Relaxed surfaces of TaW7 (P4/mmm)

Miller indices refer to the conventional cell with roughly a = 4.5 Å, c = 6.4 Å. A slab's termination, or an adsorbate's site, needn't be the most stable one. Unless it was free, the lattice is the bulk crystal's, which may come from another functional.

A (100) slab (3 Ta and 21 W atoms), relaxed in r2SCAN+rVV10 with the first 8 atoms held:
24
Lattice="4.4853 0 0 0 6.3504 0 0 0 26.1132" pbc="T T F"
Ta 0 0 11.935
W 2.243 1.602 11.935
W 0 3.175 11.935
W 2.243 4.749 11.935
W 2.243 0 14.178
W 0 1.602 14.178
W 2.243 3.175 14.178
W 0 4.749 14.178
Ta 0 0 7.406
W 2.243 1.623 7.527
W 0 3.175 7.542
W 2.243 4.727 7.527
W 2.243 0 9.668
W 0 1.594 9.682
W 2.243 3.175 9.692
W 0 4.757 9.682
Ta 0 0 16.428
W 2.243 1.603 16.433
W 0 3.175 16.431
W 2.243 4.748 16.433
W 2.243 0 18.586
W 0 1.603 18.624
W 2.243 3.175 18.587
W 0 4.747 18.624

A (112) slab (5 Ta and 35 W atoms), relaxed in r2SCAN+rVV10:
40
Lattice="6.3431 0 0 0 8.9757 0 0 0 23.8955" pbc="T T F"
Ta 0 4.501 7.416
W 0 0.004 7.537
W 1.588 2.232 7.513
W 4.755 2.232 7.513
W 3.172 4.497 7.545
W 1.604 6.761 7.531
W 4.739 6.761 7.531
W 3.172 0.009 7.557
W 0 2.266 9.687
Ta 3.172 2.257 9.711
W 1.58 4.508 9.701
W 4.764 4.508 9.701
W 0 6.729 9.693
W 3.172 6.737 9.707
W 1.582 8.975 9.698
W 4.761 8.975 9.698
Ta 0 0.01 11.948
W 3.172 0.01 11.948
W 0 4.498 11.948
W 3.172 4.498 11.948
W 1.585 6.729 11.938
W 4.758 6.729 11.938
W 1.585 2.267 11.958
W 4.758 2.267 11.958
W 1.582 0.022 14.198
W 4.761 0.022 14.198
W 0 2.268 14.203
W 3.172 2.259 14.189
W 1.58 4.489 14.194
W 4.764 4.489 14.194
W 0 6.73 14.208
Ta 3.172 6.739 14.185
W 3.172 0.012 16.338
W 0 0.017 16.359
W 1.604 2.235 16.365
W 4.739 2.235 16.365
W 3.172 4.499 16.351
W 1.588 6.765 16.382
W 4.755 6.765 16.382
Ta 0 4.495 16.479

A (113) slab (12 Ta and 84 W atoms), relaxed in r2SCAN+rVV10:
96
Lattice="6.3431 0 0 0 22.8786 0 0 0 25.464" pbc="T T F"
W 3.172 0.244 7.646
Ta 0 22.876 7.594
W 1.572 2.209 7.992
W 4.771 2.209 7.992
W 1.578 13.751 8.073
W 4.766 13.751 8.073
W 0 4.395 8.442
W 0 15.802 8.404
W 3.172 15.801 8.383
W 3.172 4.376 8.466
W 1.592 6.575 8.829
W 4.751 6.575 8.829
W 1.58 17.984 8.794
W 4.763 17.984 8.794
Ta 3.172 20.246 9.085
Ta 0 8.791 9.151
W 0 20.204 9.246
W 3.172 8.759 9.288
W 1.611 10.983 9.656
W 4.732 10.983 9.656
W 1.585 22.444 9.663
W 4.758 22.444 9.663
W 0 1.757 10.135
W 0 13.17 10.057
W 3.172 13.185 10.068
W 3.172 1.783 10.155
W 1.588 15.408 10.537
W 4.756 15.408 10.537
W 1.582 3.965 10.554
W 4.762 3.965 10.554
W 3.172 17.627 10.936
W 0 6.199 10.979
Ta 3.172 6.179 11.001
Ta 0 17.615 10.967
W 1.581 8.378 11.421
W 4.762 8.378 11.421
W 1.593 19.828 11.386
W 4.751 19.828 11.386
W 0 10.552 11.804
W 3.172 10.562 11.82
W 0 22.004 11.88
W 3.172 22 11.859
W 1.585 1.31 12.3
W 4.758 1.31 12.3
W 1.584 12.749 12.263
W 4.759 12.749 12.263
W 0 14.956 12.703
Ta 3.172 14.96 12.712
Ta 0 3.53 12.752
W 3.172 3.534 12.761
W 1.587 5.741 13.201
W 4.756 5.741 13.201
W 1.586 17.18 13.164
W 4.757 17.18 13.164
W 0 7.928 13.644
W 0 19.369 13.605
W 3.172 19.365 13.584
W 3.172 7.938 13.66
W 1.591 10.112 14.043
W 4.752 10.112 14.043
W 1.579 21.541 14.078
W 4.764 21.541 14.078
W 0 0.863 14.528
Ta 3.172 0.875 14.497
Ta 0 12.311 14.463
W 3.172 12.291 14.485
W 1.584 3.082 14.927
W 4.759 3.082 14.927
W 1.59 14.525 14.91
W 4.753 14.525 14.91
W 0 16.707 15.309
W 3.172 16.733 15.329
W 0 5.305 15.396
W 3.172 5.32 15.407
W 1.561 7.507 15.808
W 4.782 7.507 15.808
W 1.586 18.925 15.801
W 4.757 18.925 15.801
W 0 9.731 16.176
W 3.172 21.165 16.218
Ta 3.172 9.699 16.313
Ta 0 21.123 16.379
W 1.579 11.915 16.635
W 4.764 11.915 16.635
W 1.591 0.506 16.67
W 4.752 0.506 16.67
W 0 14.114 16.998
W 3.172 14.095 17.022
W 0 2.689 17.081
W 3.172 2.688 17.06
W 1.594 4.739 17.391
W 4.749 4.739 17.391
W 1.6 16.281 17.472
W 4.743 16.281 17.472
W 0 18.246 17.818
Ta 3.172 18.493 17.87

A (102) slab (4 Ta and 28 W atoms), relaxed in r2SCAN+rVV10 with the first 16 atoms held:
32
Lattice="4.4853 0 0 0 10.9908 0 0 0 23.9933" pbc="T T F"
W 0 8.243 10.042
Ta 0 0.008 10.053
W 0 2.764 10.064
W 0 5.504 10.053
W 2.243 3.673 11.349
W 2.243 6.413 11.337
W 2.243 9.169 11.349
W 2.243 0.934 11.36
W 0 1.843 12.645
W 0 4.583 12.633
Ta 0 7.338 12.645
W 0 10.094 12.656
W 2.243 0.013 13.94
W 2.243 2.752 13.929
W 2.243 5.508 13.94
W 2.243 8.264 13.952
Ta 0 3.551 7.546
W 0 0.823 7.613
W 0 6.34 7.636
W 0 9.059 7.648
W 2.243 10.036 8.737
W 2.243 1.819 8.758
W 2.243 4.569 8.774
W 2.243 7.297 8.752
W 0 0.931 15.24
W 0 9.208 15.233
Ta 0 3.698 15.263
W 0 6.48 15.259
W 2.243 1.944 16.342
W 2.243 4.74 16.369
W 2.243 7.458 16.358
W 2.243 10.192 16.352

A (312) slab (8 Ta and 56 W atoms), relaxed in r2SCAN+rVV10:
64
Lattice="8.9757 0 0 0.0103 10.9908 0 0 0 23.9767" pbc="T T F"
Ta 4.487 7.223 7.527
W 8.958 1.745 7.635
W 4.501 1.754 7.644
W 4.496 4.463 7.637
W 8.968 4.533 7.601
W 8.98 7.223 7.623
W 4.562 9.999 7.614
W 8.916 9.972 7.609
W 6.73 2.722 8.737
W 2.242 2.757 8.725
W 2.247 5.484 8.748
W 6.73 5.485 8.744
W 2.231 8.222 8.742
W 6.753 8.218 8.727
Ta 2.25 10.985 8.682
W 6.74 10.97 8.755
W 4.485 0.943 10.042
W 8.972 0.922 10.044
Ta 8.971 3.684 10.049
W 0.016 6.442 10.044
W 4.477 6.432 10.041
W 4.491 9.172 10.023
W 8.981 9.181 10.043
W 4.489 3.687 10.051
W 2.239 1.834 11.313
W 6.731 1.834 11.33
W 2.256 4.594 11.322
W 6.718 4.575 11.324
W 2.247 7.338 11.32
Ta 6.733 7.333 11.326
W 2.24 10.076 11.316
W 6.746 10.086 11.315
W 4.486 5.486 12.647
W 4.499 2.744 12.653
W 8.961 2.725 12.655
W 8.978 5.486 12.664
W 0.012 8.235 12.66
W 4.481 8.224 12.661
Ta 4.494 10.977 12.651
W 8.98 10.972 12.657
W 2.226 0.877 13.933
W 6.74 0.888 13.936
Ta 2.246 3.636 13.927
W 6.728 3.633 13.926
W 2.245 6.397 13.933
W 6.732 6.377 13.934
W 2.246 9.13 13.934
W 6.737 9.139 13.954
W 4.487 1.835 15.232
W 8.97 1.835 15.229
W 4.487 4.597 15.24
W 4.487 7.34 15.222
W 0.021 10.089 15.235
W 4.474 10.092 15.25
W 8.975 4.563 15.252
Ta 8.978 7.325 15.295
W 6.721 2.857 16.339
W 2.26 5.574 16.341
W 6.716 5.565 16.333
W 2.237 0.096 16.353
W 2.249 2.786 16.376
W 2.312 8.338 16.367
W 6.665 8.311 16.363
Ta 6.73 0.096 16.45
